Relaxed point defects in Sc6TeO12 (R-3)

Each is one defect in a periodic cell, named by the atoms that it adds and removes. Nearby atoms may have rearranged, and its site needn't be the most stable one. Unless it was free, the lattice is the bulk crystal's, which may come from another functional.

Sc in place of one Te atom (O72Sc37Te5, charge -3), loosely relaxed in r2SCAN:
114
Lattice="0 -10.6845 -2.9118 -9.2531 -5.3423 2.9118 -9.2531 0 -8.7354" pbc="T T T"
O -11.041 -10.324 -10.612
O -12.769 -11.845 -9.265
O -8.496 -7.055 -9.264
Sc -14.72 -11.375 -9.007
Sc -10.562 -7.031 -8.96
Sc -10.055 -3.233 -8.932
Sc -11.405 -10.416 -8.587
Sc -7.939 -8.95 -8.595
O -10.381 -12.231 -8.202
O -16.589 -10.905 -8.208
O -7.366 -10.891 -8.216
O -10.029 -8.935 -8.21
O -11.997 -2.887 -8.15
O -17.305 -14.655 -7.701
O -13.244 -9.517 -7.725
O -15.475 -7.879 -7.715
O -6.225 -7.786 -7.721
O -12.914 -6.735 -7.673
O -8.669 -1.727 -7.698
O -14.464 -11.856 -6.863
O -7.66 -5.59 -6.852
O -14.81 -14.65 -6.837
O -12.251 -13.581 -6.833
O -10.266 -6.637 -6.835
O -9.913 -3.891 -6.83
O -8.485 -12.43 -6.365
O -11.149 -10.487 -6.356
O -17.378 -9.171 -6.398
O -8.139 -9.135 -6.372
O -6.493 -2.474 -6.35
O -13.116 -4.431 -6.342
Sc -10.547 -12.405 -6.066
Sc -16.357 -10.948 -6.087
Sc -7.128 -10.95 -6.093
Sc -10.101 -8.71 -6.085
Sc -5.942 -4.395 -6.082
Sc -15.31 -4.421 -6.026
Sc -11.758 -2.957 -6.041
Te -13.862 -13.351 -5.821
Te -9.263 -5.358 -5.813
Sc -8.422 -2.018 -5.679
Sc -13.049 -10.008 -5.602
Sc -3.795 -10.004 -5.6
Sc -16.112 -7.653 -5.625
Sc -6.789 -7.736 -5.608
Sc -12.59 -6.288 -5.573
O -15.006 -9.57 -5.277
O -5.763 -9.55 -5.313
O -11.983 -8.219 -5.27
O -5.407 -6.267 -5.284
O -14.634 -6.28 -5.236
O -13.256 -14.851 -4.779
O -12.886 -12.07 -4.784
O -8.642 -6.849 -4.782
O -10.853 -5.144 -4.758
O -8.253 -4.074 -4.806
O -7.652 -10.883 -3.979
O -9.863 -9.177 -3.955
O -5.62 -3.957 -3.953
O -5.249 -1.176 -3.959
O -10.252 -11.952 -3.931
O -13.098 -9.759 -3.453
O -3.871 -9.746 -3.502
O -6.521 -7.808 -3.467
O -3.499 -6.457 -3.46
O -12.742 -6.476 -3.425
Sc -5.915 -9.74 -3.165
Sc -10.083 -14.009 -3.059
Sc -2.393 -8.374 -3.112
Sc -11.717 -8.29 -3.13
Sc -14.71 -6.023 -3.138
Sc -5.457 -6.018 -3.136
Te -9.241 -10.667 -2.923
Te -4.642 -2.675 -2.918
Sc -6.747 -13.069 -2.697
Sc -12.564 -11.631 -2.656
Sc -3.195 -11.606 -2.711
Sc -8.404 -7.317 -2.653
Sc -2.148 -5.077 -2.651
Sc -7.957 -3.621 -2.671
Sc -11.378 -5.077 -2.645
O -12.012 -13.553 -2.388
O -5.389 -11.595 -2.396
O -10.366 -6.891 -2.366
O -7.357 -5.54 -2.381
O -10.02 -3.597 -2.372
O -1.128 -6.855 -2.339
O -8.592 -12.135 -1.907
O -10.845 -10.436 -1.885
O -8.239 -9.389 -1.902
O -4.041 -4.17 -1.874
O -6.254 -2.445 -1.904
O -3.695 -1.377 -1.901
O -5.589 -9.292 -1.066
O -9.836 -14.3 -1.039
O -12.28 -8.241 -1.017
O -3.03 -8.147 -1.023
O -5.26 -6.511 -1.013
O -1.2 -1.372 -1.036
O -6.508 -13.14 -0.588
O -8.476 -7.091 -0.527
O -11.139 -5.135 -0.522
O -1.916 -5.122 -0.53
O -8.124 -3.797 -0.535
Sc -10.566 -7.076 -0.143
Sc -7.099 -5.612 -0.149
Te -4.626 -8.014 0
Sc 0 0 -0.001
Sc -8.449 -12.793 0.194
Sc -7.943 -8.995 0.224
Sc -3.784 -4.651 0.268
O -10.009 -8.971 0.527
O -5.736 -4.181 0.527
O -7.465 -5.702 1.875

Sc in place of one Te atom (O72Sc37Te5, charge -2, atomic moments summing to 0.9 μB), loosely relaxed in r2SCAN:
114
Lattice="0 -10.6845 -2.9118 -9.2531 -5.3423 2.9118 -9.2531 0 -8.7354" pbc="T T T"
O -11.031 -10.323 -10.617
O -12.761 -11.838 -9.265
O -8.493 -7.061 -9.265
Sc -14.716 -11.367 -8.994
Sc -10.564 -7.033 -8.959
Sc -10.061 -3.269 -8.942
Sc -11.403 -10.407 -8.574
Sc -7.934 -8.945 -8.559
O -10.376 -12.226 -8.206
O -16.59 -10.903 -8.203
O -7.365 -10.891 -8.214
O -10.023 -8.932 -8.209
O -11.996 -2.882 -8.157
O -17.307 -14.656 -7.702
O -13.248 -9.517 -7.724
O -15.476 -7.873 -7.717
O -6.223 -7.78 -7.715
O -12.912 -6.734 -7.677
O -8.661 -1.717 -7.702
O -14.466 -11.854 -6.862
O -7.656 -5.588 -6.851
O -14.831 -14.645 -6.841
O -12.257 -13.582 -6.839
O -10.263 -6.628 -6.838
O -9.897 -3.874 -6.835
O -8.482 -12.432 -6.366
O -11.147 -10.484 -6.363
O -17.378 -9.167 -6.393
O -8.135 -9.137 -6.369
O -13.115 -4.425 -6.351
O -6.495 -2.471 -6.353
Sc -10.549 -12.404 -6.069
Sc -16.354 -10.951 -6.079
Sc -7.124 -10.954 -6.084
Sc -10.1 -8.704 -6.08
Sc -5.938 -4.395 -6.077
Sc -15.29 -4.424 -6.036
Sc -11.752 -2.953 -6.038
Te -13.866 -13.35 -5.823
Te -9.257 -5.355 -5.814
Sc -8.416 -2.022 -5.652
Sc -13.047 -10.006 -5.603
Sc -3.798 -10.002 -5.601
Sc -16.085 -7.671 -5.627
Sc -6.783 -7.736 -5.601
Sc -12.583 -6.288 -5.58
O -15.005 -9.568 -5.279
O -5.764 -9.554 -5.306
O -11.981 -8.217 -5.274
O -5.405 -6.266 -5.281
O -14.631 -6.278 -5.24
O -13.262 -14.852 -4.785
O -12.882 -12.071 -4.789
O -8.644 -6.85 -4.784
O -10.853 -5.133 -4.77
O -8.249 -4.076 -4.8
O -7.652 -10.894 -3.968
O -9.861 -9.177 -3.953
O -5.244 -1.175 -3.953
O -10.256 -11.951 -3.937
O -5.623 -3.955 -3.948
O -13.1 -9.76 -3.457
O -3.874 -9.749 -3.498
O -6.524 -7.809 -3.463
O -3.499 -6.459 -3.459
O -12.741 -6.473 -3.432
Sc -5.922 -9.738 -3.158
Sc -10.089 -14.005 -3.087
Sc -2.421 -8.355 -3.111
Sc -11.722 -8.291 -3.136
Sc -14.707 -6.024 -3.137
Sc -5.458 -6.021 -3.134
Te -9.247 -10.671 -2.924
Te -4.639 -2.675 -2.916
Sc -6.753 -13.074 -2.7
Sc -12.567 -11.632 -2.66
Sc -3.215 -11.602 -2.701
Sc -8.405 -7.323 -2.657
Sc -11.382 -5.073 -2.654
Sc -2.151 -5.075 -2.659
Sc -7.956 -3.622 -2.668
O -12.01 -13.556 -2.385
O -5.39 -11.602 -2.387
O -10.37 -6.89 -2.369
O -7.358 -5.543 -2.374
O -10.023 -3.595 -2.372
O -1.126 -6.859 -2.344
O -8.609 -12.152 -1.902
O -10.848 -10.438 -1.886
O -8.242 -9.399 -1.899
O -4.039 -4.172 -1.876
O -6.248 -2.445 -1.899
O -3.674 -1.382 -1.896
O -5.593 -9.294 -1.062
O -9.845 -14.31 -1.036
O -12.281 -8.247 -1.022
O -3.028 -8.153 -1.021
O -5.256 -6.508 -1.013
O -1.199 -1.371 -1.036
O -6.509 -13.145 -0.581
O -8.482 -7.094 -0.529
O -11.141 -5.135 -0.523
O -1.915 -5.124 -0.534
O -8.128 -3.801 -0.531
Sc -10.571 -7.081 -0.178
Sc -7.102 -5.62 -0.163
Te -4.626 -8.013 -0.002
Sc 0.001 0 -0.001
Sc -8.443 -12.757 0.205
Sc -7.941 -8.993 0.222
Sc -3.789 -4.66 0.256
O -10.012 -8.965 0.527
O -5.744 -4.188 0.527
O -7.474 -5.704 1.881

Te in place of one O atom (O71Sc36Te7, charge +2), loosely relaxed in r2SCAN:
114
Lattice="0 -10.6845 -2.9118 -9.2531 -5.3423 2.9118 -9.2531 0 -8.7354" pbc="T T T"
O -10.789 -10.196 -10.723
O -12.856 -11.963 -9.397
O -8.5 -7.147 -9.282
Sc -14.855 -11.357 -9.114
Sc -10.622 -6.965 -9.012
Sc -10.092 -3.323 -9.015
Te -10.34 -9.838 -8.754
Sc -7.643 -8.96 -8.658
O -16.631 -10.906 -8.185
O -7.231 -10.879 -8.183
O -10.428 -12.583 -8.048
O -17.344 -14.775 -7.824
Sc -12.274 -11.336 -7.673
O -15.484 -7.78 -7.725
O -6.192 -7.655 -7.746
O -12.858 -6.76 -7.708
O -8.714 -1.477 -7.738
O -13.375 -9.52 -7.642
O -9.84 -3.937 -6.984
O -12.295 -13.403 -6.887
O -14.37 -11.798 -6.935
O -10.246 -6.694 -6.886
O -7.643 -5.671 -6.854
O -14.894 -14.575 -6.809
O -8.176 -9.076 -6.545
O -8.381 -12.427 -6.401
O -17.373 -9.147 -6.377
O -13.138 -4.458 -6.395
O -6.574 -2.446 -6.39
O -11.011 -10.427 -6.241
Sc -11.65 -3.152 -6.158
Sc -16.363 -10.964 -6.069
Sc -7.063 -10.908 -6.085
Sc -15.205 -4.389 -6.074
Sc -10.343 -12.44 -5.956
Sc -6.048 -4.378 -6.004
Te -9.254 -5.368 -5.878
Te -13.844 -13.299 -5.799
Sc -10.008 -8.577 -5.812
Sc -3.776 -9.991 -5.612
Sc -16.047 -7.727 -5.613
Sc -6.799 -7.676 -5.637
Sc -12.595 -6.292 -5.605
Sc -8.44 -1.896 -5.615
Sc -13.077 -9.841 -5.403
O -5.748 -9.486 -5.35
O -14.655 -6.264 -5.269
O -5.421 -6.238 -5.277
O -15.041 -9.561 -5.233
O -11.944 -8.177 -5.195
O -10.881 -5.063 -4.879
O -8.217 -4.102 -4.875
O -13.198 -14.784 -4.811
O -12.891 -11.969 -4.791
O -8.735 -6.889 -4.808
O -7.671 -10.807 -4.01
O -10.198 -11.95 -3.92
O -5.703 -3.898 -3.911
O -5.161 -1.131 -3.938
O -9.809 -9.096 -3.84
O -3.836 -9.758 -3.494
O -6.55 -7.788 -3.501
O -3.5 -6.43 -3.496
O -13.158 -9.681 -3.365
O -12.716 -6.436 -3.446
Sc -10.054 -14.024 -3.158
Sc -5.932 -9.69 -3.198
Sc -2.48 -8.252 -3.177
Sc -14.68 -6.065 -3.155
Sc -11.727 -8.263 -3.053
Sc -5.457 -6.01 -3.139
Te -9.215 -10.668 -2.89
Te -4.629 -2.652 -2.902
Sc -6.767 -13.112 -2.723
Sc -12.583 -11.609 -2.674
Sc -3.344 -11.642 -2.717
Sc -8.416 -7.366 -2.668
Sc -11.349 -5.076 -2.679
Sc -2.167 -5.016 -2.731
Sc -7.836 -3.643 -2.735
O -5.434 -11.582 -2.451
O -11.955 -13.531 -2.387
O -1.122 -6.848 -2.407
O -7.358 -5.568 -2.396
O -9.962 -3.619 -2.396
O -10.373 -6.863 -2.345
O -8.59 -12.164 -1.902
O -10.844 -10.426 -1.907
O -8.201 -9.418 -1.858
O -4.069 -4.186 -1.903
O -6.222 -2.387 -1.883
O -3.598 -1.398 -1.886
O -9.738 -14.461 -1.091
O -5.619 -9.275 -1.069
O -3.094 -8.06 -1.14
O -12.263 -8.275 -0.991
O -5.24 -6.477 -1.014
O -1.05 -1.2 -1.03
O -6.542 -13.154 -0.59
O -11.139 -5.112 -0.552
O -1.928 -5.11 -0.6
O -8.098 -3.803 -0.594
O -8.484 -7.088 -0.548
Sc -7.088 -5.638 -0.268
Sc -10.564 -7.04 -0.221
Te -4.623 -8.02 -0.012
Sc -8.442 -12.692 0.194
Sc -7.928 -8.949 0.23
Sc -3.835 -4.707 0.18
O -10.02 -8.907 0.538
O -5.764 -4.217 0.54
O -2.72 -2.899 0.493
O -7.602 -5.658 1.835
Te -9.182 -5.316 2.81

Te in place of one O atom (O71Sc36Te7, charge +4), loosely relaxed in r2SCAN:
114
Lattice="0 -10.6845 -2.9118 -9.2531 -5.3423 2.9118 -9.2531 0 -8.7354" pbc="T T T"
O -10.847 -10.465 -10.609
O -8.446 -7.096 -9.315
O -12.738 -11.86 -9.246
Sc -10.475 -6.988 -9.186
Sc -14.7 -11.378 -8.965
Sc -10.092 -3.37 -8.934
Te -9.235 -0.009 -8.708
Sc -11.319 -10.585 -8.58
Sc -8.003 -8.953 -8.494
O -10.067 -8.928 -8.318
O -16.575 -10.869 -8.18
O -11.985 -2.92 -8.165
O -10.375 -12.3 -8.137
O -7.38 -10.844 -8.087
O -17.47 -14.753 -7.707
O -13.105 -9.421 -7.695
O -15.456 -7.78 -7.699
O -6.277 -7.773 -7.679
O -8.642 -1.492 -7.653
O -12.793 -6.813 -7.619
Sc -11.402 -8.358 -6.87
O -10.295 -6.562 -6.895
O -7.687 -5.601 -6.858
O -14.937 -14.573 -6.837
O -12.284 -13.674 -6.787
O -14.424 -11.775 -6.787
O -9.851 -3.815 -6.829
O -8.465 -12.449 -6.351
O -11.254 -10.445 -6.364
O -17.382 -9.119 -6.356
O -13.153 -4.413 -6.343
O -6.513 -2.447 -6.305
O -8.14 -9.19 -6.131
Sc -10.551 -12.358 -6.024
Sc -7.02 -11.085 -5.963
Sc -16.385 -10.93 -6.05
Sc -15.254 -4.366 -6.034
Sc -6.031 -4.414 -6.002
Sc -11.745 -2.992 -6.045
Te -9.273 -5.335 -5.862
Te -13.928 -13.35 -5.797
Sc -3.756 -10.07 -5.606
Sc -6.569 -7.779 -5.57
Sc -16.033 -7.719 -5.558
Sc -8.398 -2.007 -5.558
Sc -13.207 -10.188 -5.53
Sc -12.718 -6.169 -5.436
O -15.077 -9.56 -5.228
O -5.701 -9.603 -5.248
O -12.38 -8.186 -5.164
O -5.376 -6.258 -5.232
O -14.725 -6.196 -5.183
Te -9.556 -8.688 -4.871
O -13.365 -14.847 -4.756
O -12.868 -12.148 -4.755
O -8.509 -6.954 -4.79
O -10.83 -5.148 -4.767
O -8.209 -4.16 -4.786
O -10.225 -11.959 -3.929
O -7.531 -11.049 -3.86
O -5.606 -3.919 -3.939
O -5.163 -1.16 -3.907
O -3.797 -9.8 -3.467
O -3.433 -6.454 -3.504
O -13.174 -9.858 -3.438
O -6.428 -7.81 -3.388
O -12.776 -6.337 -3.34
Sc -10.06 -14.082 -3.154
Sc -2.46 -8.308 -3.171
Sc -5.855 -9.755 -3.104
O -10.182 -7.667 -3.068
Sc -5.369 -5.962 -3.107
Sc -14.788 -5.942 -3.065
Sc -12.113 -8.23 -3.03
Te -9.158 -10.749 -2.87
Te -4.611 -2.681 -2.878
Sc -11.528 -4.8 -2.753
Sc -6.739 -13.058 -2.689
Sc -12.511 -11.668 -2.686
Sc -3.278 -11.665 -2.675
Sc -2.133 -5.024 -2.738
Sc -7.927 -3.624 -2.667
Sc -8.221 -7.298 -2.532
O -1.073 -6.845 -2.468
O -11.946 -13.623 -2.399
O -10.006 -3.558 -2.371
O -5.338 -11.62 -2.342
O -7.269 -5.519 -2.319
O -10.814 -10.358 -1.993
O -8.647 -12.239 -1.853
O -8.158 -9.429 -1.893
O -4.047 -4.212 -1.89
O -6.215 -2.388 -1.894
O -3.541 -1.44 -1.872
O -3.028 -8.124 -1.088
O -9.854 -14.585 -1.048
O -5.575 -9.304 -1
O -12.227 -8.261 -0.967
O -5.183 -6.434 -0.956
O -1.023 -1.304 -0.962
O -11.133 -5.251 -0.737
O -1.918 -5.131 -0.593
O -6.501 -13.123 -0.542
O -8.561 -7.04 -0.54
O -8.1 -3.782 -0.547
Sc -7.095 -5.58 -0.172
Te -4.618 -7.987 -0.028
Sc -10.606 -7.083 -0.033
Sc -8.36 -12.68 0.223
Sc -3.798 -4.688 0.242
Sc -7.927 -8.956 0.27
O -9.995 -8.946 0.562
O -5.753 -4.201 0.569
O -7.649 -5.62 1.904

Te in place of one O atom (O71Sc36Te7, charge +6), loosely relaxed in r2SCAN:
114
Lattice="0 -10.6845 -2.9118 -9.2531 -5.3423 2.9118 -9.2531 0 -8.7354" pbc="T T T"
O -10.863 -10.387 -10.644
O -12.836 -11.828 -9.313
O -8.538 -7.214 -9.213
Sc -14.839 -11.416 -8.991
Sc -10.626 -6.891 -8.994
Sc -10.088 -3.266 -8.989
Sc -11.788 -10.317 -8.797
Sc -7.453 -8.838 -8.843
Te -13.891 -7.979 -8.709
O -10.356 -12.102 -8.292
O -7.445 -10.932 -8.292
O -16.683 -10.938 -8.167
O -11.983 -2.859 -8.186
O -17.437 -14.809 -7.76
O -8.732 -1.574 -7.814
O -15.51 -7.747 -7.74
O -6.131 -7.717 -7.693
O -12.862 -6.706 -7.711
Te -9.282 -10.525 -7.601
O -13.294 -9.462 -7.63
O -12.24 -13.555 -6.909
O -14.523 -11.892 -6.897
O -10.223 -6.668 -6.889
O -14.868 -14.633 -6.815
O -7.646 -5.587 -6.821
O -9.812 -3.802 -6.823
O -10.908 -10.271 -6.458
O -8.262 -9.22 -6.48
O -8.735 -11.963 -6.409
O -17.387 -9.163 -6.352
O -13.137 -4.393 -6.366
O -6.564 -2.513 -6.422
Sc -16.393 -10.958 -6.051
Sc -15.245 -4.41 -6.098
Sc -5.892 -4.431 -6.06
Sc -11.79 -2.963 -6.103
Te -13.807 -13.309 -5.851
Sc -8.473 -2.344 -5.912
Sc -10.771 -12.427 -5.832
Sc -6.891 -11.108 -5.818
Te -9.259 -5.365 -5.833
Sc -16.024 -7.74 -5.683
Sc -13.071 -9.909 -5.566
Sc -3.749 -9.931 -5.6
Sc -10.037 -8.375 -5.624
Sc -6.713 -7.703 -5.59
Sc -12.617 -6.255 -5.594
O -15.002 -9.582 -5.3
O -5.775 -9.55 -5.313
O -14.67 -6.267 -5.283
O -5.361 -6.291 -5.302
O -11.966 -8.178 -5.209
O -12.739 -11.989 -4.921
O -13.185 -14.75 -4.787
O -8.682 -6.903 -4.821
O -10.863 -5.144 -4.836
O -8.297 -4.085 -4.761
O -5.258 -1.204 -4.018
O -10.331 -11.869 -3.883
O -7.659 -10.919 -3.907
O -5.668 -3.96 -3.947
O -9.79 -9.087 -3.772
O -13.1 -9.75 -3.451
O -3.862 -9.727 -3.452
O -6.543 -7.804 -3.485
O -3.484 -6.438 -3.459
O -12.761 -6.431 -3.433
Sc -14.699 -6.105 -3.185
Sc -10.047 -14.003 -3.096
Sc -5.935 -9.702 -3.076
Sc -2.485 -8.26 -3.134
Sc -5.444 -6.033 -3.147
Sc -11.769 -8.258 -3.031
Te -4.647 -2.684 -2.947
Sc -3.369 -11.652 -2.796
Te -9.233 -10.68 -2.842
Sc -6.797 -13.103 -2.698
Sc -12.499 -11.604 -2.659
Sc -11.363 -5.051 -2.682
Sc -2.177 -4.994 -2.694
Sc -7.915 -3.739 -2.664
Sc -8.426 -7.391 -2.644
O -5.435 -11.627 -2.404
O -10.384 -6.851 -2.367
O -7.353 -5.579 -2.371
O -9.993 -3.495 -2.397
O -11.942 -13.526 -2.346
O -1.162 -6.833 -2.334
O -6.337 -2.351 -2.001
O -8.702 -12.25 -1.914
O -4.093 -4.147 -1.87
O -3.717 -1.357 -1.932
O -10.833 -10.399 -1.842
O -8.151 -9.467 -1.844
O -9.812 -14.451 -0.99
O -5.543 -9.31 -1.003
O -12.273 -8.271 -0.991
O -5.182 -6.515 -1.049
O -1.113 -1.205 -1.044
O -2.922 -8.323 -0.891
O -6.597 -13.179 -0.569
O -8.487 -7.12 -0.559
O -11.125 -5.086 -0.552
O -8.12 -3.83 -0.576
O -1.921 -5.071 -0.543
Sc -10.554 -7.022 -0.236
Sc -7.107 -5.662 -0.23
Sc -8.507 -12.711 0.173
Sc -7.981 -8.985 0.248
Sc -3.836 -4.637 0.218
O -5.788 -4.23 0.544
O -10.039 -8.885 0.574
O -7.681 -5.632 1.861
Te -9.278 -5.338 2.86

Te in place of one O atom (O71Sc36Te7, charge -2), loosely relaxed in r2SCAN:
114
Lattice="0 -10.6845 -2.9118 -9.2531 -5.3423 2.9118 -9.2531 0 -8.7354" pbc="T T T"
Te -9.284 -10.706 -11.56
O -12.791 -11.972 -9.234
O -8.473 -7.011 -9.238
Sc -10.55 -7.009 -9.087
Sc -14.664 -11.31 -8.966
Sc -10.026 -3.303 -8.942
Sc -11.45 -10.56 -8.666
Sc -7.821 -8.884 -8.666
O -10.056 -9.014 -8.546
O -10.364 -12.292 -8.244
O -7.388 -10.866 -8.241
O -11.992 -2.896 -8.206
O -16.492 -10.894 -8.117
O -17.164 -14.515 -7.811
O -13.213 -9.505 -7.796
O -15.457 -7.804 -7.672
O -6.184 -7.655 -7.724
O -12.884 -6.717 -7.674
O -8.586 -1.964 -7.696
O -10.178 -6.648 -6.887
O -9.997 -3.958 -6.899
O -14.853 -14.575 -6.799
O -12.228 -13.661 -6.811
O -14.347 -11.782 -6.818
O -7.635 -5.505 -6.841
O -8.196 -8.966 -6.642
Sc -10.325 -8.696 -6.601
O -11.2 -10.542 -6.491
O -17.347 -9.22 -6.412
O -13.147 -4.428 -6.358
O -8.513 -12.373 -6.328
O -6.405 -2.457 -6.291
Sc -7.239 -10.838 -6.125
Sc -5.892 -4.396 -6.051
Sc -11.747 -3.028 -6.058
Sc -10.571 -12.433 -6.044
Sc -16.301 -10.958 -6.017
Sc -15.3 -4.338 -6.003
Te -13.828 -13.322 -5.801
Te -9.26 -5.309 -5.831
Sc -8.385 -2.017 -5.654
Sc -13.044 -10.044 -5.623
Sc -3.906 -10.024 -5.597
Sc -16.03 -7.756 -5.57
Sc -6.823 -7.655 -5.593
Sc -12.651 -6.27 -5.599
O -12.092 -8.216 -5.39
O -14.97 -9.558 -5.254
O -5.933 -9.511 -5.29
O -5.378 -6.274 -5.284
O -14.705 -6.216 -5.227
O -13.324 -14.845 -4.761
O -12.768 -12.097 -4.788
O -10.874 -5.175 -4.8
O -8.326 -3.956 -4.814
O -8.47 -6.571 -4.691
Te -9.473 -8.944 -4.175
O -5.608 -3.942 -3.981
O -5.285 -1.126 -3.884
O -10.268 -12.13 -3.847
O -7.547 -11.265 -3.81
O -4.03 -9.747 -3.563
O -13.046 -9.79 -3.456
O -12.791 -6.399 -3.453
O -6.494 -7.74 -3.366
O -3.497 -6.486 -3.448
Sc -10.129 -14.138 -3.073
Sc -6.045 -9.734 -3.11
Sc -2.517 -8.43 -3.104
Sc -11.912 -8.156 -3.109
Sc -14.738 -5.973 -3.111
Sc -5.408 -5.986 -3.111
Te -4.647 -2.679 -2.916
Sc -6.729 -13.068 -2.682
Sc -3.378 -11.651 -2.719
Te -9.171 -10.972 -2.74
Sc -2.13 -5.112 -2.667
Sc -11.413 -5.031 -2.664
Sc -12.516 -11.68 -2.642
Sc -7.953 -3.566 -2.649
Sc -8.33 -7.13 -2.549
O -12.044 -13.612 -2.363
O -1.081 -6.927 -2.393
O -10.012 -3.63 -2.368
O -5.387 -11.563 -2.341
O -10.393 -6.815 -2.317
O -7.281 -5.435 -2.31
O -2.136 -10.285 -1.944
O -4.022 -4.201 -1.92
O -6.201 -2.556 -1.857
O -3.64 -1.418 -1.9
O -8.653 -12.464 -1.776
O -10.802 -10.627 -1.779
O -8.088 -9.714 -1.722
O -3.088 -7.992 -1.092
O -9.965 -14.613 -1.046
O -5.616 -9.235 -1.033
O -12.298 -8.224 -1.044
O -5.272 -6.436 -0.964
O -1.041 -1.34 -1.019
O -6.412 -13.062 -0.571
O -1.91 -5.129 -0.569
O -8.455 -7.088 -0.508
O -11.247 -5.165 -0.533
O -8.141 -3.8 -0.516
Sc -10.587 -7.074 -0.183
Sc -7.103 -5.567 -0.135
Te -4.627 -7.966 -0.006
Sc -3.796 -4.661 0.234
Sc -8.31 -12.646 0.295
Sc -7.906 -8.995 0.257
O -10.011 -8.957 0.516
O -5.753 -4.198 0.578
O -7.642 -5.623 1.916

Te in place of one O atom (O71Sc36Te7, charge -4), loosely relaxed in r2SCAN:
114
Lattice="0 -10.6845 -2.9118 -9.2531 -5.3423 2.9118 -9.2531 0 -8.7354" pbc="T T T"
O -10.949 -10.573 -10.677
O -8.465 -7.039 -9.28
O -12.796 -11.886 -9.223
O -15.694 -13.158 -9.15
Sc -10.556 -7.011 -9.127
Sc -10.073 -3.364 -8.99
Sc -14.738 -11.34 -8.901
Te -13.829 -7.951 -8.734
Sc -11.409 -10.519 -8.611
Sc -7.847 -8.921 -8.644
O -10.098 -8.96 -8.513
O -10.375 -12.22 -8.255
O -7.568 -10.881 -8.164
O -16.632 -10.913 -8.147
O -17.661 -14.727 -7.787
O -6.23 -7.576 -7.787
O -13.005 -9.322 -7.732
O -12.804 -6.657 -7.731
O -8.683 -1.511 -7.691
O -15.406 -7.768 -7.645
O -10.112 -6.608 -6.979
O -11.849 -13.822 -6.851
O -9.941 -3.879 -6.898
O -15.278 -14.825 -6.791
O -14.435 -11.267 -6.844
O -7.62 -5.437 -6.817
O -8.206 -8.894 -6.635
Sc -10.367 -8.647 -6.579
O -11.164 -10.535 -6.485
O -8.488 -12.411 -6.301
O -17.336 -9.12 -6.321
O -13.146 -4.394 -6.306
O -6.542 -2.435 -6.265
Sc -7.278 -10.783 -6.074
Sc -10.553 -12.478 -6.022
Sc -16.276 -10.925 -6.001
Sc -15.225 -4.422 -5.97
Sc -5.879 -4.391 -6.004
Sc -11.723 -2.974 -6.028
Te -13.851 -13.296 -5.945
Te -9.263 -5.313 -5.836
Sc -3.975 -10.07 -5.657
Sc -13.087 -10.039 -5.654
Sc -6.804 -7.627 -5.651
Sc -12.657 -6.292 -5.579
Sc -8.453 -1.983 -5.561
Sc -16.028 -7.724 -5.521
O -12.063 -8.186 -5.377
O -14.667 -6.286 -5.266
O -5.328 -6.31 -5.347
O -14.979 -9.436 -5.174
O -5.95 -9.429 -5.181
O -12.728 -12.04 -4.866
O -10.885 -5.358 -4.854
O -13.312 -14.79 -4.823
O -8.535 -3.935 -4.755
O -8.426 -6.577 -4.715
Te -9.488 -8.998 -4.167
O -6.006 -4.15 -3.958
O -10.187 -12.186 -3.869
O -7.503 -11.281 -3.796
O -5.456 -0.733 -3.815
O -3.95 -9.762 -3.467
O -3.498 -6.459 -3.498
O -13.043 -9.744 -3.401
O -12.858 -6.406 -3.383
O -6.471 -7.739 -3.31
Sc -10.138 -14.207 -3.152
Sc -2.552 -8.282 -3.223
Sc -6.028 -9.725 -3.075
Sc -5.431 -5.968 -3.131
Sc -11.87 -8.115 -3.047
Sc -14.84 -5.928 -3.01
Te -4.68 -2.675 -2.997
Sc -2.148 -4.979 -2.774
Sc -6.707 -13.128 -2.685
Sc -12.509 -11.685 -2.746
Sc -3.395 -11.662 -2.738
Te -9.124 -11.025 -2.739
Sc -11.435 -4.951 -2.746
Sc -7.871 -3.62 -2.687
Sc -8.324 -7.15 -2.569
O -12.06 -13.623 -2.412
O -1.099 -6.939 -2.42
O -10.336 -6.731 -2.388
O -5.39 -11.608 -2.303
O -9.929 -3.695 -2.303
O -7.292 -5.499 -2.215
O -4.04 -4.254 -1.956
O -3.64 -1.39 -1.878
O -8.56 -12.495 -1.761
O -10.738 -10.853 -1.778
O -6.188 -2.604 -1.821
O -8.06 -9.715 -1.738
O -3.079 -8.106 -1.163
O -10.024 -14.688 -1.1
O -11.782 -8.516 -1.058
O -0.964 -1.366 -1.07
O -5.221 -6.447 -0.969
O -5.6 -9.273 -0.936
O -11.3 -5.21 -0.57
O -1.91 -5.112 -0.614
O -8.425 -7.128 -0.514
O -8.119 -3.847 -0.456
Sc -10.541 -7.114 -0.282
Sc -7.08 -5.604 -0.147
Te -0.066 -0.05 -0.025
Sc -3.791 -4.655 0.179
Sc -8.376 -12.679 0.304
Sc -7.865 -8.99 0.272
O -2.751 -2.887 0.509
O -9.894 -8.995 0.587
O -5.731 -4.234 0.603
O -7.667 -5.601 1.924
